Relaxed structures: Fm-3m CaTe(100) on I-42d CuGaS2(110)

6 cells of CaTe(100) on 3 of CuGaS2(110), with [001] along [1-11]; the film is strained by +1.3% and −4.2% in the plane and +0.7% along its normal. The learned potential PET-MAD placed the film on the substrate, for up to three pairs of terminations. DFT then relaxed up to 6 Å on each side of the interface, with the rest of the substrate held and the rest of the film rigid, and the same atoms of each slab alone.

The interface (36 Ca, 36 Cu, 36 Ga, 72 S and 36 Te atoms), relaxed in r2SCAN+rVV10:
216
Lattice="6.4373 0 0 0.2435 18.2918 0 0 0 53.76" pbc="T T F"
S 3.248 2.337 6.91
S 1.183 8.434 6.91
S 5.556 14.531 6.91
S 5.389 5.406 7.234
S 3.324 11.504 7.234
S 1.26 17.601 7.234
Ga 2.929 0.373 7.755
Cu 5.068 3.237 7.763
Ga 0.864 6.47 7.755
Cu 3.003 9.334 7.763
Ga 5.237 12.568 7.755
Cu 0.939 15.431 7.763
Cu 2.353 2.87 8.932
Cu 0.289 8.968 8.932
Cu 4.661 15.065 8.932
S 0.088 2.283 9.142
S 2.195 5.25 9.11
Ga 4.312 6.092 9.107
S 4.461 8.38 9.142
S 6.568 11.347 9.11
Ga 2.247 12.189 9.107
S 2.397 14.477 9.142
S 4.503 17.445 9.11
Ga 6.62 18.287 9.107
S 3.263 2.287 10.976
Ga 5.424 3.061 10.986
S 5.42 5.346 10.993
Cu 1.143 6.093 10.971
S 1.199 8.384 10.976
Ga 3.359 9.158 10.986
S 3.355 11.443 10.993
Cu 5.516 12.19 10.971
S 5.572 14.482 10.976
Ga 1.295 15.255 10.986
S 1.29 17.541 10.993
Cu 3.451 18.287 10.971
Cu 0 0 12.862
S 6.467 2.285 12.864
Ga 2.186 3.049 12.862
S 2.218 5.337 12.86
Cu 4.373 6.097 12.862
S 4.402 8.382 12.864
Ga 0.122 9.146 12.862
S 0.153 11.434 12.86
Cu 2.308 12.194 12.862
S 2.337 14.48 12.864
Ga 4.495 15.243 12.862
S 4.526 17.531 12.86
Ga 3.219 0 14.738
S 3.25 2.288 14.74
Cu 5.405 3.049 14.738
S 5.434 5.334 14.736
Ga 1.154 6.097 14.738
S 1.185 8.385 14.74
Cu 3.34 9.146 14.738
S 3.37 11.431 14.736
Ga 5.527 12.194 14.738
S 5.558 14.482 14.74
Cu 1.276 15.243 14.738
S 1.305 17.528 14.736
Ga 0 0 16.614
S 0.031 2.288 16.612
Cu 2.186 3.049 16.614
S 2.216 5.334 16.616
Ga 4.373 6.097 16.614
S 4.404 8.385 16.612
Cu 0.122 9.146 16.614
S 6.588 11.431 16.616
Ga 2.308 12.194 16.614
S 2.34 14.482 16.612
Cu 4.495 15.243 16.614
S 4.524 17.528 16.616
Cu 3.219 0 18.489
S 3.248 2.285 18.488
Ga 5.405 3.049 18.489
S 5.436 5.337 18.491
Cu 1.154 6.097 18.489
S 1.183 8.382 18.488
Ga 3.34 9.146 18.489
S 3.372 11.434 18.491
Cu 5.527 12.194 18.489
S 5.556 14.48 18.488
Ga 1.276 15.243 18.489
S 1.307 17.531 18.491
Cu 0 0 20.365
S 6.467 2.285 20.367
Ga 2.186 3.049 20.365
S 2.218 5.337 20.364
Cu 4.373 6.097 20.365
S 4.402 8.382 20.367
Ga 0.122 9.146 20.365
S 0.153 11.434 20.364
Cu 2.308 12.194 20.365
S 2.337 14.48 20.367
Ga 4.495 15.243 20.365
S 4.526 17.531 20.364
Ga 3.219 0 22.241
S 3.25 2.288 22.243
Cu 5.405 3.049 22.241
S 5.434 5.334 22.239
Ga 1.154 6.097 22.241
S 1.185 8.385 22.243
Cu 3.34 9.146 22.241
S 3.37 11.431 22.239
Ga 5.527 12.194 22.241
S 5.558 14.482 22.243
Cu 1.276 15.243 22.241
S 1.305 17.528 22.239
S 6.463 2.272 24.044
Cu 2.156 3.052 24.114
S 2.194 5.343 24.112
Ga 4.34 6.158 24.072
Cu 6.522 9.128 24.143
S 6.583 11.423 24.119
Ga 2.315 12.177 24.149
S 2.411 14.462 24.111
S 4.594 17.502 24.105
Ga 0.304 18.265 24.137
S 4.327 8.427 24.151
Cu 4.586 15.206 24.199
Ga 5.309 3.069 25.846
S 3.246 2.16 25.912
S 1.538 17.476 25.915
S 5.33 5.353 25.963
Cu 1.129 5.991 26.043
Ga 3.156 9.171 26.01
Cu 5.505 12.14 26.011
S 5.715 14.439 26.041
S 1.024 8.329 26.087
S 3.317 11.443 26.078
Ga 1.437 15.188 26.05
Cu 3.728 18.164 26.116
Ga 1.788 3.435 27.014
Cu 6.3 0.151 27.253
Cu 3.875 6.215 27.425
S 6.407 2.328 27.66
S 4.177 8.391 27.888
Ga 6.337 9.243 27.924
S 6.503 11.461 27.927
S 2.592 14.483 27.907
Ga 4.771 15.332 27.92
Cu 2.229 12.197 28.046
S 4.723 17.565 28.042
S 1.95 5.329 28.052
Te 5.86 14.72 30.351
Te 0.148 8.534 30.538
Te 3.019 11.659 30.616
Ca 6.23 11.659 30.648
Ca 3.3 8.581 30.705
Ca 2.653 14.773 30.735
Ca 5.886 17.831 30.728
Ca 6.48 5.46 30.804
Te 2.657 17.811 30.933
Ca 2.826 2.538 31.08
Te 6.025 2.52 31.05
Te 3.266 5.58 31.082
Ca 2.951 11.693 33.896
Te 6.172 11.7 33.89
Te 6.236 5.631 34.032
Te 3.026 8.675 33.96
Te 2.859 14.717 33.951
Ca 6.069 14.746 34.046
Te 6.094 17.749 34.016
Ca 2.88 17.784 34.021
Te 2.814 2.547 34.142
Ca 6.033 2.54 34.099
Ca 3.004 5.61 34.104
Ca 6.245 8.649 34.051
Ca 2.823 2.548 37.212
Te 6.042 2.548 37.212
Te 2.864 5.596 37.212
Ca 6.082 5.596 37.212
Ca 2.904 8.645 37.212
Te 6.123 8.645 37.212
Te 2.945 11.694 37.212
Ca 6.163 11.694 37.212
Ca 2.985 14.742 37.212
Te 6.204 14.742 37.212
Te 3.026 17.791 37.212
Ca 6.245 17.791 37.212
Te 2.823 2.548 40.415
Ca 6.042 2.548 40.415
Ca 2.864 5.596 40.415
Te 6.082 5.596 40.415
Te 2.904 8.645 40.415
Ca 6.123 8.645 40.415
Ca 2.945 11.694 40.415
Te 6.163 11.694 40.415
Te 2.985 14.742 40.415
Ca 6.204 14.742 40.415
Ca 3.026 17.791 40.415
Te 6.245 17.791 40.415
Ca 2.831 2.55 43.638
Te 6.045 2.552 43.578
Te 2.867 5.601 43.578
Ca 6.09 5.599 43.638
Ca 2.913 8.648 43.638
Te 6.126 8.649 43.578
Te 2.948 11.698 43.578
Ca 6.172 11.696 43.638
Ca 2.994 14.745 43.638
Te 6.207 14.747 43.578
Te 3.029 17.795 43.578
Ca 6.253 17.793 43.638
Ca 6.049 2.551 46.682
Ca 2.871 5.6 46.682
Ca 6.13 8.648 46.682
Ca 2.952 11.697 46.682
Ca 6.211 14.746 46.682
Ca 3.033 17.794 46.682
Te 2.83 2.553 46.863
Te 6.089 5.601 46.863
Te 2.911 8.65 46.863
Te 6.17 11.698 46.863
Te 2.992 14.747 46.863
Te 6.252 17.796 46.863

The strained slab of Fm-3m CaTe(100) alone (36 Ca and 36 Te atoms), relaxed in r2SCAN+rVV10:
72
Lattice="6.4373 0 0 0.2435 18.2918 0 0 0 30.24" pbc="T T F"
Te 6.041 2.552 7.072
Te 2.862 5.6 7.072
Te 6.121 8.649 7.072
Te 2.943 11.698 7.071
Te 6.202 14.746 7.071
Te 3.025 17.795 7.072
Ca 2.824 2.551 7.253
Ca 6.083 5.599 7.254
Ca 2.903 8.648 7.254
Ca 6.162 11.696 7.254
Ca 2.984 14.746 7.254
Ca 6.242 17.794 7.254
Ca 6.042 2.548 10.291
Ca 2.863 5.597 10.291
Ca 6.122 8.645 10.291
Ca 2.944 11.694 10.291
Ca 6.204 14.742 10.291
Ca 3.025 17.791 10.291
Te 2.822 2.549 10.354
Te 6.081 5.598 10.354
Te 2.904 8.647 10.354
Te 6.163 11.695 10.354
Te 2.985 14.744 10.354
Te 6.244 17.793 10.354
Ca 2.818 2.547 13.518
Te 6.037 2.547 13.518
Te 2.859 5.596 13.518
Ca 6.078 5.596 13.518
Ca 2.9 8.644 13.518
Te 6.118 8.644 13.518
Te 2.94 11.693 13.518
Ca 6.159 11.693 13.518
Ca 2.981 14.742 13.518
Te 6.199 14.742 13.518
Te 3.021 17.79 13.518
Ca 6.24 17.79 13.518
Te 2.818 2.547 16.721
Ca 6.037 2.547 16.721
Ca 2.859 5.596 16.721
Te 6.078 5.596 16.721
Te 2.9 8.644 16.721
Ca 6.118 8.644 16.721
Ca 2.94 11.693 16.721
Te 6.159 11.693 16.721
Te 2.981 14.742 16.721
Ca 6.199 14.742 16.721
Ca 3.021 17.79 16.721
Te 6.24 17.79 16.721
Ca 2.827 2.549 19.945
Te 6.041 2.551 19.884
Te 2.863 5.6 19.884
Ca 6.086 5.598 19.945
Ca 2.908 8.647 19.945
Te 6.122 8.649 19.884
Te 2.944 11.697 19.884
Ca 6.167 11.695 19.945
Ca 2.989 14.744 19.945
Te 6.203 14.746 19.884
Te 3.025 17.794 19.884
Ca 6.248 17.793 19.945
Ca 6.045 2.55 22.988
Ca 2.866 5.599 22.988
Ca 6.126 8.648 22.988
Ca 2.948 11.696 22.988
Ca 6.207 14.745 22.988
Ca 3.029 17.793 22.988
Te 2.825 2.552 23.169
Te 6.085 5.6 23.169
Te 2.907 8.649 23.169
Te 6.166 11.698 23.169
Te 2.988 14.746 23.169
Te 6.247 17.795 23.169
